Relaxed structures from a DFT study of Sn(NMe2)4 adsorbed on Ru(0001), with a full layer of H in fcc hollows

They can include metastable forms and reference structures, such as a clean host or a free molecule. Learned potentials proposed many of the starting structures, and made any amorphous part.

A slab (C8H40N4Ru64Sn), relaxed in r2SCAN+rVV10 with the first 32 atoms held:
117
Lattice="10.788 0 0 -5.394 9.3427 0 0 0 31" pbc="T T F"
Ru 0 1.557 5
Ru 2.697 1.557 5
Ru 5.394 1.557 5
Ru 8.091 1.557 5
Ru -1.349 3.893 5
Ru 1.349 3.893 5
Ru 4.045 3.893 5
Ru 6.743 3.893 5
Ru -2.697 6.229 5
Ru 0 6.229 5
Ru 2.697 6.229 5
Ru 5.394 6.229 5
Ru -4.045 8.564 5
Ru -1.349 8.564 5
Ru 1.349 8.564 5
Ru 4.045 8.564 5
Ru 1.349 0.779 7.126
Ru 4.045 0.779 7.126
Ru 6.743 0.779 7.126
Ru 9.44 0.779 7.126
Ru 0 3.114 7.126
Ru 2.697 3.114 7.126
Ru 5.394 3.114 7.126
Ru 8.091 3.114 7.126
Ru -1.349 5.45 7.126
Ru 1.349 5.45 7.126
Ru 4.045 5.45 7.126
Ru 6.743 5.45 7.126
Ru -2.697 7.786 7.126
Ru 0 7.786 7.126
Ru 2.697 7.786 7.126
Ru 5.394 7.786 7.126
Ru 0.009 1.553 9.237
Ru 2.7 1.555 9.246
Ru 5.398 1.555 9.233
Ru 8.096 1.556 9.226
Ru -1.344 3.889 9.226
Ru 1.355 3.889 9.235
Ru 4.048 3.887 9.237
Ru 6.747 3.891 9.227
Ru -2.691 6.226 9.228
Ru 0.004 6.224 9.227
Ru 2.703 6.226 9.23
Ru 5.4 6.225 9.225
Ru -4.04 8.563 9.235
Ru -1.345 8.565 9.234
Ru 1.353 8.561 9.231
Ru 4.051 8.562 9.23
Ru 4.054 0.775 11.349
Ru 6.75 0.776 11.336
Ru 9.445 0.77 11.331
Ru 0.009 3.112 11.336
Ru 5.403 3.107 11.334
Ru 8.097 3.112 11.333
Ru -1.341 5.443 11.333
Ru 1.356 5.446 11.337
Ru 6.752 5.446 11.333
Ru 4.051 5.45 11.332
Ru -2.693 7.781 11.335
Ru 0.011 7.783 11.329
Ru 2.703 7.781 11.337
Ru 5.4 7.781 11.337
Ru 1.356 0.773 11.357
Ru 2.704 3.111 11.357
H -1.348 2.339 12.347
H 5.413 4.669 12.348
H -1.343 6.987 12.347
H 1.329 2.341 12.369
H 4.075 2.335 12.368
H 6.754 2.328 12.377
H -2.687 4.665 12.375
H 0.011 4.666 12.377
H 2.706 4.697 12.361
H -4.036 7.006 12.377
H 1.363 7.001 12.372
H 4.055 7.005 12.374
H -2.673 9.317 12.369
H 0.029 9.337 12.362
H 2.7 9.334 12.373
H 5.38 9.315 12.362
H 9.757 0.909 14.346
H -0.236 8.009 14.335
H -0.087 2.388 14.364
H 4.875 3.439 14.398
H 4.119 5.025 14.367
H -1.989 8.066 14.355
H 1.806 5.28 14.577
H 6.44 0.677 14.72
H 5.373 8.145 14.684
N 0.992 0.63 14.794
N 2.805 3.457 14.791
C -0.219 1.431 14.87
C 4.126 4.06 14.891
C -1.1 8.393 14.895
N 4.367 0.498 14.956
H 0.8 3.984 15.225
C 1.803 4.41 15.249
H -3.775 8.02 15.324
C -4.67 8.641 15.323
C 5.665 0.917 15.462
Sn 2.703 1.536 15.498
H 5.702 1.99 15.648
H -0.562 1.61 15.904
H 4.438 4.251 15.932
H -1.085 7.912 15.888
H 2.001 4.781 16.267
H 5.712 8.663 16.348
H 5.937 0.406 16.399
N 2.702 1.622 17.555
H 1.102 2.985 17.645
H 4.125 0.092 17.759
C 1.515 2.143 18.205
C 3.249 0.488 18.274
H 0.717 1.391 18.324
H -2.867 9.005 18.404
H 1.763 2.51 19.211
H 3.569 0.797 19.279

A slab (C8H40N4Ru64Sn), relaxed in r2SCAN+rVV10 with the first 32 atoms held:
117
Lattice="10.788 0 0 -5.394 9.3427 0 0 0 31" pbc="T T F"
Ru 0 1.557 5
Ru 2.697 1.557 5
Ru 5.394 1.557 5
Ru 8.091 1.557 5
Ru -1.349 3.893 5
Ru 1.349 3.893 5
Ru 4.045 3.893 5
Ru 6.743 3.893 5
Ru -2.697 6.229 5
Ru 0 6.229 5
Ru 2.697 6.229 5
Ru 5.394 6.229 5
Ru -4.045 8.564 5
Ru -1.349 8.564 5
Ru 1.349 8.564 5
Ru 4.045 8.564 5
Ru 1.349 0.779 7.126
Ru 4.045 0.779 7.126
Ru 6.743 0.779 7.126
Ru 9.44 0.779 7.126
Ru 0 3.114 7.126
Ru 2.697 3.114 7.126
Ru 5.394 3.114 7.126
Ru 8.091 3.114 7.126
Ru -1.349 5.45 7.126
Ru 1.349 5.45 7.126
Ru 4.045 5.45 7.126
Ru 6.743 5.45 7.126
Ru -2.697 7.786 7.126
Ru 0 7.786 7.126
Ru 2.697 7.786 7.126
Ru 5.394 7.786 7.126
Ru 5.391 1.548 9.231
Ru 0.012 1.555 9.223
Ru 2.702 1.564 9.249
Ru 8.093 1.556 9.217
Ru -1.342 3.896 9.209
Ru 1.366 3.89 9.248
Ru 4.036 3.881 9.239
Ru 6.744 3.891 9.213
Ru -2.691 6.233 9.226
Ru 2.696 6.22 9.232
Ru 5.391 6.222 9.224
Ru -4.039 8.565 9.21
Ru -1.337 8.56 9.248
Ru 1.339 8.553 9.238
Ru 4.042 8.558 9.224
Ru 0.007 6.241 9.251
Ru 1.312 0.738 11.309
Ru 6.792 0.792 11.305
Ru 9.446 0.777 11.315
Ru -0.028 3.116 11.304
Ru 5.428 3.138 11.305
Ru 8.101 3.122 11.316
Ru -1.357 5.426 11.313
Ru 1.352 5.446 11.332
Ru 6.749 5.443 11.318
Ru 4.053 5.453 11.325
Ru -2.735 7.763 11.306
Ru 2.711 7.777 11.317
Ru 5.388 7.779 11.32
Ru 4.051 0.779 11.424
Ru 2.688 3.113 11.557
Ru 0.007 7.777 11.576
H 1.237 2.265 12.247
H 8.113 0.004 12.338
H 5.462 0.147 12.285
H 4.189 2.34 12.287
H 6.78 2.329 12.331
H 2.678 4.757 12.348
H 1.409 6.936 12.348
H -1.458 6.952 12.282
H 6.727 6.975 12.347
H 10.785 0 12.376
H 9.429 2.33 12.362
H 0.015 4.686 12.36
H 5.409 4.664 12.354
H 8.088 4.659 12.374
H 4.067 7.003 12.368
H -2.724 9.339 12.351
N 2.753 2.814 13.919
N -0.127 8.032 13.892
H 4.335 4.208 14.133
H 1.559 9.293 14.143
Sn 3.97 0.755 14.187
H 0.961 1.722 14.247
H 6.069 3.036 14.229
H 0.759 3.484 14.207
H -1.585 6.515 14.203
H 1.922 7.563 14.231
H -3.346 7.703 14.195
C 1.425 2.671 14.523
H 2.736 4.841 14.536
H 0.085 6.003 14.468
C 1.178 8.331 14.486
C 3.382 3.955 14.591
C -0.619 6.839 14.586
H -4.664 8.568 14.984
H 7.275 2.113 15.127
C -3.641 8.179 15.13
C 6.271 2.567 15.191
N 5.253 1.607 15.541
N -2.704 9.206 15.513
H 1.507 2.715 15.614
H 3.556 3.718 15.648
H 1.093 8.356 15.575
H -0.725 7.052 15.656
H 6.325 3.369 15.945
H -3.695 7.395 15.902
C 2.297 0.507 16.745
H 1.242 0.824 16.729
C 5.533 0.986 16.815
H 6.581 0.657 16.89
H 4.894 0.119 16.985
H 2.911 1.385 16.95
H 5.364 1.696 17.641
H -2.984 9.157 17.595

A slab (C8H40N4Ru64Sn), relaxed in r2SCAN+rVV10 with the first 32 atoms held:
117
Lattice="10.788 0 0 -5.394 9.3427 0 0 0 31" pbc="T T F"
Ru 0 1.557 5
Ru 2.697 1.557 5
Ru 5.394 1.557 5
Ru 8.091 1.557 5
Ru -1.349 3.893 5
Ru 1.349 3.893 5
Ru 4.045 3.893 5
Ru 6.743 3.893 5
Ru -2.697 6.229 5
Ru 0 6.229 5
Ru 2.697 6.229 5
Ru 5.394 6.229 5
Ru -4.045 8.564 5
Ru -1.349 8.564 5
Ru 1.349 8.564 5
Ru 4.045 8.564 5
Ru 1.349 0.779 7.126
Ru 4.045 0.779 7.126
Ru 6.743 0.779 7.126
Ru 9.44 0.779 7.126
Ru 0 3.114 7.126
Ru 2.697 3.114 7.126
Ru 5.394 3.114 7.126
Ru 8.091 3.114 7.126
Ru -1.349 5.45 7.126
Ru 1.349 5.45 7.126
Ru 4.045 5.45 7.126
Ru 6.743 5.45 7.126
Ru -2.697 7.786 7.126
Ru 0 7.786 7.126
Ru 2.697 7.786 7.126
Ru 5.394 7.786 7.126
Ru 0.006 1.553 9.239
Ru 2.698 1.553 9.241
Ru 5.399 1.556 9.225
Ru 8.098 1.554 9.237
Ru -1.344 3.889 9.229
Ru 1.355 3.889 9.23
Ru 4.05 3.889 9.229
Ru 6.748 3.89 9.231
Ru -2.694 6.226 9.226
Ru 0.005 6.225 9.23
Ru 2.704 6.226 9.227
Ru 5.399 6.225 9.229
Ru -4.042 8.564 9.238
Ru -1.343 8.562 9.231
Ru 1.353 8.562 9.231
Ru 4.052 8.563 9.237
Ru 4.057 0.773 11.334
Ru 6.747 0.775 11.333
Ru 0.007 3.104 11.334
Ru 2.705 3.114 11.338
Ru 5.402 3.11 11.333
Ru 8.102 3.112 11.339
Ru -1.345 5.448 11.332
Ru 1.359 5.448 11.332
Ru 4.051 5.445 11.335
Ru 6.752 5.444 11.335
Ru -2.687 7.779 11.331
Ru 0.007 7.783 11.336
Ru 2.702 7.778 11.332
Ru 5.4 7.783 11.342
Ru 1.353 0.772 11.361
Ru 9.45 0.773 11.354
H 8.086 -0.001 12.349
H 0.01 4.686 12.339
H -2.661 9.333 12.349
H -1.337 2.348 12.383
H 4.052 2.335 12.364
H 6.753 2.338 12.364
H 1.364 2.36 12.369
H -2.688 4.667 12.378
H 2.704 4.668 12.379
H 5.405 4.665 12.372
H -1.329 6.995 12.372
H 1.346 6.991 12.369
H 4.066 6.999 12.367
H 6.745 7.001 12.362
H 0.011 9.331 12.377
H 5.386 9.295 12.383
H 2.53 8.118 14.237
H 0.737 3.601 14.289
H -2.649 8.181 14.313
H 3.611 1.068 14.369
H 7.095 1.052 14.379
H -0.85 4.309 14.609
N 1.616 0.558 14.746
H -4.34 7.867 14.696
N 9.015 0.424 14.93
H 8.156 2.347 14.936
H 2.595 2.425 14.867
H 4.094 7.711 14.94
C 2.794 1.366 15.04
C 3.232 8.373 15.044
C -3.48 8.488 14.961
C 7.872 1.306 15.112
C 0.106 4.016 15.077
H 0.587 4.938 15.434
Sn -0.061 1.085 15.835
H 2.723 8.143 15.994
H -3.187 8.262 15.999
H 3.158 1.243 16.073
H 7.418 1.229 16.114
N -0.054 3.077 16.164
H -1.904 3.882 16.863
C -0.903 3.592 17.221
H 4.315 7.985 17.5
N 0.102 0.364 17.742
H -0.445 4.487 17.663
H 6.009 7.635 17.892
H -1.025 2.849 18.012
C 5.174 8.333 18.072
H 1.478 1.875 18.227
H 2.149 0.234 18.355
C 1.242 0.845 18.502
H 4.915 8.256 19.137
H 1.013 0.828 19.576

A slab (C8H40N4Ru64Sn), relaxed in r2SCAN+rVV10 with the first 32 atoms held:
117
Lattice="10.788 0 0 -5.394 9.3427 0 0 0 31" pbc="T T F"
Ru 0 1.557 5
Ru 2.697 1.557 5
Ru 5.394 1.557 5
Ru 8.091 1.557 5
Ru -1.349 3.893 5
Ru 1.349 3.893 5
Ru 4.045 3.893 5
Ru 6.743 3.893 5
Ru -2.697 6.229 5
Ru 0 6.229 5
Ru 2.697 6.229 5
Ru 5.394 6.229 5
Ru -4.045 8.564 5
Ru -1.349 8.564 5
Ru 1.349 8.564 5
Ru 4.045 8.564 5
Ru 1.349 0.779 7.126
Ru 4.045 0.779 7.126
Ru 6.743 0.779 7.126
Ru 9.44 0.779 7.126
Ru 0 3.114 7.126
Ru 2.697 3.114 7.126
Ru 5.394 3.114 7.126
Ru 8.091 3.114 7.126
Ru -1.349 5.45 7.126
Ru 1.349 5.45 7.126
Ru 4.045 5.45 7.126
Ru 6.743 5.45 7.126
Ru -2.697 7.786 7.126
Ru 0 7.786 7.126
Ru 2.697 7.786 7.126
Ru 5.394 7.786 7.126
Ru 0.007 1.556 9.238
Ru 2.699 1.555 9.241
Ru 5.399 1.556 9.229
Ru 8.096 1.555 9.229
Ru -1.342 3.89 9.233
Ru 1.355 3.889 9.238
Ru 4.049 3.888 9.235
Ru 6.747 3.892 9.229
Ru -2.693 6.225 9.229
Ru 0.004 6.225 9.229
Ru 2.703 6.226 9.23
Ru 5.4 6.225 9.227
Ru -4.041 8.564 9.235
Ru -1.343 8.561 9.229
Ru 1.354 8.561 9.229
Ru 4.052 8.561 9.229
Ru 4.057 0.778 11.332
Ru 6.748 0.776 11.335
Ru 9.449 0.768 11.333
Ru 0.012 3.112 11.348
Ru 5.403 3.107 11.338
Ru 8.095 3.114 11.33
Ru -1.339 5.447 11.338
Ru 1.351 5.447 11.333
Ru 4.057 5.449 11.332
Ru 6.751 5.445 11.336
Ru -2.69 7.776 11.33
Ru 0.007 7.781 11.335
Ru 2.705 7.783 11.336
Ru 5.399 7.782 11.339
Ru 1.353 0.776 11.354
Ru 2.704 3.108 11.354
H -1.341 2.329 12.328
H 2.709 4.684 12.334
H -2.677 9.333 12.329
H 1.347 2.334 12.376
H 4.074 2.315 12.374
H 6.751 2.324 12.373
H -2.684 4.665 12.376
H 0.01 4.682 12.377
H 5.399 4.665 12.373
H -4.035 7.007 12.375
H -1.332 7.002 12.374
H 1.361 7.008 12.371
H 4.053 7.004 12.375
H 0.013 9.33 12.373
H 2.7 9.339 12.372
H 5.379 9.323 12.377
H 3.614 0.506 14.399
H 9.414 1.31 14.393
H 8.373 2.723 14.383
H 1.679 5.191 14.432
H 3.414 5.474 14.429
H -2.464 8.232 14.412
H 4.933 3.703 14.626
N 2.865 3.498 14.844
H -1.484 4.918 14.768
H 6.012 7.881 14.763
N 1.558 0.405 14.86
C 9.18 2.226 14.938
C 2.61 4.929 14.94
C -2.487 9.204 14.924
N -0.456 3.108 15.002
H 4.434 2.146 15.288
C 4.219 3.215 15.303
C -4.776 8.775 15.402
H 4.994 9.165 15.417
C -0.847 4.415 15.509
Sn 1.341 2.329 15.556
H 0.017 5.052 15.695
H 8.779 1.959 15.931
H 2.571 5.295 15.98
H -2.129 9.039 15.955
H 4.415 3.595 16.318
H -1.422 4.35 16.447
H -4.519 8.45 16.424
N 1.406 2.401 17.613
H 3.442 1.879 17.715
H -0.665 2.685 17.806
C 2.514 1.742 18.275
C 0.163 2.207 18.332
H 2.358 0.657 18.411
H -0.096 1.144 18.479
H 2.67 2.171 19.275
H 0.227 2.663 19.33

A slab (C8H40N4Ru64Sn), relaxed in r2SCAN+rVV10 with the first 32 atoms held:
117
Lattice="10.788 0 0 -5.394 9.3427 0 0 0 31" pbc="T T F"
Ru 0 1.557 5
Ru 2.697 1.557 5
Ru 5.394 1.557 5
Ru 8.091 1.557 5
Ru -1.349 3.893 5
Ru 1.349 3.893 5
Ru 4.045 3.893 5
Ru 6.743 3.893 5
Ru -2.697 6.229 5
Ru 0 6.229 5
Ru 2.697 6.229 5
Ru 5.394 6.229 5
Ru -4.045 8.564 5
Ru -1.349 8.564 5
Ru 1.349 8.564 5
Ru 4.045 8.564 5
Ru 1.349 0.779 7.126
Ru 4.045 0.779 7.126
Ru 6.743 0.779 7.126
Ru 9.44 0.779 7.126
Ru 0 3.114 7.126
Ru 2.697 3.114 7.126
Ru 5.394 3.114 7.126
Ru 8.091 3.114 7.126
Ru -1.349 5.45 7.126
Ru 1.349 5.45 7.126
Ru 4.045 5.45 7.126
Ru 6.743 5.45 7.126
Ru -2.697 7.786 7.126
Ru 0 7.786 7.126
Ru 2.697 7.786 7.126
Ru 5.394 7.786 7.126
Ru 0.007 1.548 9.236
Ru 2.697 1.541 9.236
Ru 8.097 1.552 9.219
Ru -1.345 3.889 9.213
Ru 1.353 3.888 9.214
Ru 4.05 3.891 9.228
Ru 6.744 3.894 9.219
Ru 0.004 6.225 9.223
Ru 2.699 6.224 9.23
Ru 5.403 6.233 9.236
Ru -1.358 8.561 9.241
Ru 1.352 8.559 9.224
Ru 4.056 8.564 9.217
Ru 5.388 1.549 9.253
Ru -2.692 6.244 9.264
Ru -4.029 8.565 9.261
Ru 4.037 0.775 11.325
Ru 6.765 0.773 11.322
Ru 9.417 0.769 11.317
Ru -0.009 3.14 11.3
Ru 2.713 3.117 11.316
Ru 5.409 3.128 11.332
Ru 8.085 3.112 11.313
Ru -1.322 5.411 11.317
Ru 1.357 5.446 11.33
Ru 4.059 5.435 11.338
Ru 6.733 5.42 11.324
Ru 0.018 7.778 11.302
Ru 2.706 7.79 11.327
Ru 5.377 7.769 11.322
Ru 1.39 0.759 11.481
Ru -2.649 7.837 11.539
H 5.423 0.018 12.304
H 4.07 2.327 12.334
H 9.433 2.326 12.313
H 1.34 2.353 12.313
H -1.282 6.894 12.289
H 4.025 6.981 12.349
H 6.697 6.982 12.277
H 10.765 0.02 12.353
H 6.756 2.323 12.367
H -2.68 4.672 12.353
H 0.02 4.672 12.38
H 2.705 4.678 12.364
H 5.384 4.67 12.402
H 1.385 6.988 12.357
H 2.711 9.335 12.39
H -0.015 2.905 13.706
N -2.495 7.974 13.862
H -0.412 7.537 14.026
H 5.031 7.516 14.148
Sn 1.643 0.492 14.184
H 3.217 3.15 14.237
H 6.871 6.417 14.173
H -0.825 9.257 14.164
H -2.229 5.926 14.314
C -1.158 8.248 14.406
C -2.939 6.739 14.52
H 9.139 1.336 14.602
N 0.014 2.624 14.688
H 4.688 2.387 14.843
H 8.718 3.055 14.763
H 1.403 4.17 14.97
C 9.432 2.277 15.068
C 3.646 2.647 15.106
C 4.872 7.863 15.17
H 3.826 8.211 15.23
C 0.509 3.771 15.446
N 2.857 1.508 15.498
H -0.239 4.574 15.503
H -1.179 8.144 15.495
N -4.976 8.892 15.527
H -2.991 6.893 15.604
H 4.961 6.984 15.831
H 3.694 3.381 15.926
H 9.377 2.164 16.149
H 0.769 3.459 16.459
H 4.45 0.673 16.633
C 3.372 0.896 16.699
C 0.175 0.081 16.845
H -2.545 9.309 16.929
H 9.891 0.253 17.021
H 0.701 1.026 16.99
H 3.239 1.572 17.559
H -4.878 8.726 17.628

A slab (C8H40N4Ru64Sn), relaxed in rev-vdW-DF2 with the first 32 atoms held:
117
Lattice="10.8452 0 0 -5.4226 9.3922 0 0 0 31.1643" pbc="T T F"
Ru 0 1.565 5.027
Ru 2.711 1.565 5.027
Ru 5.423 1.565 5.027
Ru 8.134 1.565 5.027
Ru -1.356 3.914 5.027
Ru 1.356 3.914 5.027
Ru 4.066 3.914 5.027
Ru 6.779 3.914 5.027
Ru -2.711 6.262 5.027
Ru 0 6.262 5.027
Ru 2.711 6.262 5.027
Ru 5.423 6.262 5.027
Ru -4.066 8.609 5.027
Ru -1.356 8.609 5.027
Ru 1.356 8.609 5.027
Ru 4.066 8.609 5.027
Ru 1.356 0.783 7.164
Ru 4.066 0.783 7.164
Ru 6.779 0.783 7.164
Ru 9.49 0.783 7.164
Ru 0 3.131 7.164
Ru 2.711 3.131 7.164
Ru 5.423 3.131 7.164
Ru 8.134 3.131 7.164
Ru -1.356 5.479 7.164
Ru 1.356 5.479 7.164
Ru 4.066 5.479 7.164
Ru 6.779 5.479 7.164
Ru -2.711 7.827 7.164
Ru 0 7.827 7.164
Ru 2.711 7.827 7.164
Ru 5.423 7.827 7.164
Ru 0.008 1.562 9.284
Ru 2.715 1.563 9.292
Ru 5.426 1.563 9.281
Ru 8.138 1.564 9.275
Ru -1.351 3.91 9.275
Ru 1.362 3.91 9.283
Ru 4.069 3.908 9.284
Ru 6.783 3.912 9.277
Ru -2.706 6.259 9.277
Ru 0.004 6.258 9.276
Ru 2.717 6.259 9.279
Ru 5.429 6.258 9.275
Ru -4.062 8.608 9.283
Ru -1.352 8.61 9.282
Ru 1.36 8.607 9.279
Ru 4.072 8.607 9.279
Ru 1.362 0.778 11.414
Ru 4.074 0.78 11.406
Ru 6.785 0.78 11.395
Ru 9.494 0.775 11.389
Ru 0.009 3.129 11.394
Ru 2.718 3.128 11.414
Ru 5.431 3.124 11.392
Ru 8.139 3.129 11.392
Ru -1.349 5.473 11.392
Ru 1.362 5.476 11.394
Ru 4.072 5.479 11.39
Ru 6.787 5.476 11.393
Ru -2.707 7.823 11.392
Ru 0.01 7.824 11.388
Ru 2.717 7.823 11.395
Ru 5.428 7.823 11.395
H 4.092 2.347 12.439
H 6.789 2.34 12.445
H -1.353 2.351 12.417
H 1.339 2.353 12.44
H -2.702 4.691 12.443
H 0.011 4.691 12.444
H 2.72 4.715 12.429
H 5.439 4.693 12.419
H -4.059 7.044 12.444
H -1.35 7.027 12.417
H 1.368 7.039 12.44
H 4.076 7.042 12.443
H -2.692 9.372 12.439
H 0.024 9.389 12.432
H 2.714 9.385 12.441
H 5.413 9.369 12.432
H 9.792 0.946 14.442
H 4.173 5.031 14.45
H -0.282 8.047 14.421
H -2.047 8.129 14.439
H -0.088 2.427 14.48
H 4.912 3.424 14.518
H 1.85 5.32 14.634
H 5.353 8.217 14.79
N 0.971 0.645 14.911
H 6.461 0.607 14.904
N 2.831 3.483 14.9
C -0.236 1.462 14.982
C 4.164 4.07 14.998
C -1.148 8.434 14.991
N 4.37 0.49 15.081
H 0.816 4.039 15.302
C 1.831 4.458 15.329
H -3.837 8.065 15.42
C -4.731 8.701 15.433
C 5.666 0.886 15.623
Sn 2.701 1.552 15.633
H 5.728 1.969 15.787
H -0.591 1.638 16.021
H 4.475 4.281 16.044
H -1.14 7.926 15.981
H 2.021 4.854 16.349
H 5.712 8.715 16.469
H 5.9 0.385 16.587
N 2.731 1.657 17.711
H 1.258 3.17 17.822
H -1.4 9.389 17.894
C 3.183 0.472 18.423
C 1.597 2.282 18.375
H 0.725 1.602 18.499
H -3.035 9.099 18.563
H 3.543 0.752 19.432
H 1.89 2.616 19.389

A slab (C8H40N4Ru64Sn), relaxed in vdW-DF2 with the first 32 atoms held:
117
Lattice="11.1785 0 0 -5.5893 9.6809 0 0 0 32.1222" pbc="T T F"
Ru 0 1.613 5.181
Ru 2.795 1.613 5.181
Ru 5.589 1.613 5.181
Ru 8.384 1.613 5.181
Ru -1.398 4.034 5.181
Ru 1.398 4.034 5.181
Ru 4.191 4.034 5.181
Ru 6.987 4.034 5.181
Ru -2.795 6.455 5.181
Ru 0 6.455 5.181
Ru 2.795 6.455 5.181
Ru 5.589 6.455 5.181
Ru -4.191 8.874 5.181
Ru -1.398 8.874 5.181
Ru 1.398 8.874 5.181
Ru 4.191 8.874 5.181
Ru 1.398 0.807 7.384
Ru 4.191 0.807 7.384
Ru 6.987 0.807 7.384
Ru 9.782 0.807 7.384
Ru 0 3.227 7.384
Ru 2.795 3.227 7.384
Ru 5.589 3.227 7.384
Ru 8.384 3.227 7.384
Ru -1.398 5.647 7.384
Ru 1.398 5.647 7.384
Ru 4.191 5.647 7.384
Ru 6.987 5.647 7.384
Ru -2.795 8.068 7.384
Ru 0 8.068 7.384
Ru 2.795 8.068 7.384
Ru 5.589 8.068 7.384
Ru 0.008 1.61 9.568
Ru 2.8 1.611 9.574
Ru 5.594 1.611 9.566
Ru 8.389 1.612 9.563
Ru -1.393 4.03 9.562
Ru 1.404 4.03 9.567
Ru 4.196 4.029 9.569
Ru 6.992 4.032 9.563
Ru 0.005 6.45 9.562
Ru -2.789 6.451 9.563
Ru 2.8 6.451 9.565
Ru 5.596 6.451 9.562
Ru -4.186 8.872 9.566
Ru -1.392 8.874 9.567
Ru 1.403 8.871 9.565
Ru 4.198 8.871 9.565
Ru 6.993 0.804 11.748
Ru 9.787 0.8 11.742
Ru 0.009 3.226 11.743
Ru 5.597 3.22 11.743
Ru 8.389 3.225 11.745
Ru -1.391 5.642 11.745
Ru 1.404 5.644 11.747
Ru 4.197 5.647 11.742
Ru 6.995 5.645 11.745
Ru -2.792 8.064 11.742
Ru 0.01 8.065 11.74
Ru 2.801 8.064 11.748
Ru 5.595 8.064 11.749
Ru 1.404 0.802 11.757
Ru 4.199 0.805 11.754
Ru 2.801 3.224 11.759
H -1.396 2.422 12.752
H 1.387 2.419 12.766
H 4.209 2.423 12.766
H 6.993 2.414 12.776
H -2.788 4.837 12.773
H 0.009 4.837 12.775
H 5.599 4.838 12.753
H 2.799 4.856 12.761
H -4.188 7.26 12.775
H -1.393 7.25 12.751
H 1.405 7.256 12.772
H 4.2 7.26 12.774
H -2.784 9.67 12.764
H 0.019 9.675 12.764
H 2.797 9.677 12.772
H 5.584 9.666 12.766
H -0.526 8.315 14.922
H 10.202 1.093 14.985
H 0.043 2.53 14.989
H 4.343 5.076 14.962
H -2.276 8.507 14.994
H 5.035 3.46 15.088
H 1.984 5.432 15.237
H 6.534 0.477 15.51
C -0.18 1.613 15.534
N 2.96 3.585 15.515
C 4.328 4.149 15.549
C -1.347 8.732 15.518
N 4.43 0.509 15.642
N 1.011 0.741 15.593
H 5.517 8.612 15.578
H 0.97 4.19 15.979
C 1.979 4.601 15.955
C 5.759 0.819 16.21
C -4.928 9.125 16.215
Sn 2.795 1.64 16.312
H -4.053 8.481 16.298
H 5.886 1.891 16.354
H -0.584 1.873 16.528
H -1.345 8.206 16.488
H 4.673 4.395 16.567
H 2.207 5.022 16.948
H 5.941 0.322 17.177
H 5.803 9.232 17.218
N 2.943 1.743 18.441
H 1.679 3.434 18.628
H -1.575 9.601 18.59
C 3.241 0.472 19.127
C 1.886 2.494 19.142
H 0.938 1.937 19.237
H -3.228 9.495 19.239
H 3.621 0.68 20.136
H 2.221 2.739 20.159

A slab (C8H40N4Ru64Sn), relaxed in rev-vdW-DF2 with the first 32 atoms held:
117
Lattice="10.8452 0 0 -5.4226 9.3922 0 0 0 31.1643" pbc="T T F"
Ru 0 1.565 5.027
Ru 2.711 1.565 5.027
Ru 5.423 1.565 5.027
Ru 8.134 1.565 5.027
Ru -1.356 3.914 5.027
Ru 1.356 3.914 5.027
Ru 4.066 3.914 5.027
Ru 6.779 3.914 5.027
Ru -2.711 6.262 5.027
Ru 0 6.262 5.027
Ru 2.711 6.262 5.027
Ru 5.423 6.262 5.027
Ru -4.066 8.609 5.027
Ru -1.356 8.609 5.027
Ru 1.356 8.609 5.027
Ru 4.066 8.609 5.027
Ru 1.356 0.783 7.164
Ru 4.066 0.783 7.164
Ru 6.779 0.783 7.164
Ru 9.49 0.783 7.164
Ru 0 3.131 7.164
Ru 2.711 3.131 7.164
Ru 5.423 3.131 7.164
Ru 8.134 3.131 7.164
Ru -1.356 5.479 7.164
Ru 1.356 5.479 7.164
Ru 4.066 5.479 7.164
Ru 6.779 5.479 7.164
Ru -2.711 7.827 7.164
Ru 0 7.827 7.164
Ru 2.711 7.827 7.164
Ru 5.423 7.827 7.164
Ru 0.006 1.558 9.285
Ru 2.712 1.552 9.284
Ru 5.417 1.557 9.299
Ru 8.139 1.561 9.269
Ru -1.351 3.909 9.262
Ru 1.359 3.909 9.266
Ru 4.071 3.911 9.278
Ru 6.781 3.914 9.268
Ru -2.707 6.277 9.312
Ru 0.004 6.257 9.27
Ru 2.714 6.259 9.278
Ru 5.431 6.264 9.281
Ru -4.05 8.61 9.311
Ru -1.363 8.607 9.289
Ru 1.36 8.606 9.272
Ru 4.078 8.609 9.267
Ru 4.061 0.78 11.387
Ru 6.799 0.778 11.384
Ru 9.467 0.778 11.378
Ru 2.722 3.134 11.377
Ru 5.436 3.141 11.391
Ru 8.13 3.127 11.373
Ru -0.008 3.152 11.37
Ru -1.331 5.444 11.375
Ru 1.364 5.476 11.387
Ru 4.08 5.468 11.396
Ru 6.769 5.453 11.383
Ru 0.017 7.821 11.36
Ru 2.72 7.83 11.387
Ru 5.407 7.81 11.382
Ru 1.398 0.768 11.52
Ru -2.664 7.864 11.568
H 5.438 0.014 12.385
H 10.814 0.01 12.402
H 4.094 2.337 12.406
H 6.789 2.337 12.436
H 9.494 2.333 12.402
H 1.324 2.373 12.404
H -2.693 4.703 12.421
H 0.019 4.702 12.444
H 2.719 4.709 12.429
H -1.279 6.933 12.361
H 1.388 7.03 12.426
H 4.052 7.021 12.425
H 6.729 7.018 12.353
H 5.413 4.691 12.465
H 2.723 9.386 12.457
H -0.119 3.193 13.941
N -2.484 7.965 13.984
Sn 1.784 0.457 14.187
H -0.435 7.371 14.171
H 3.098 3.279 14.258
H 6.789 6.546 14.288
H 4.998 7.716 14.27
H -0.721 9.133 14.273
H -2.409 5.888 14.39
C -1.131 8.149 14.536
C -3.038 6.765 14.628
H 8.885 1.89 14.751
H 4.672 2.692 14.847
H 8.557 3.639 14.941
N -0.214 3.052 14.955
C 3.597 2.808 15.117
H 1.297 4.485 15.248
H 3.836 8.686 15.202
C -1.621 2.808 15.255
C 4.826 8.182 15.25
N 2.96 1.565 15.476
H -0.349 5.122 15.539
C 0.305 4.23 15.642
H -1.164 8.067 15.636
N -4.95 9.088 15.604
H -3.057 6.895 15.725
H 3.549 3.522 15.966
H 4.74 7.362 15.995
H 9.1 2.673 16.34
H 4.582 0.8 16.637
C 3.49 1 16.697
H 0.409 4.013 16.718
C 0.207 0.417 16.831
H 9.993 0.728 16.902
H 0.831 1.318 16.9
H 2.984 0.059 16.955
H 3.337 1.702 17.543
H -5.005 9.168 17.713
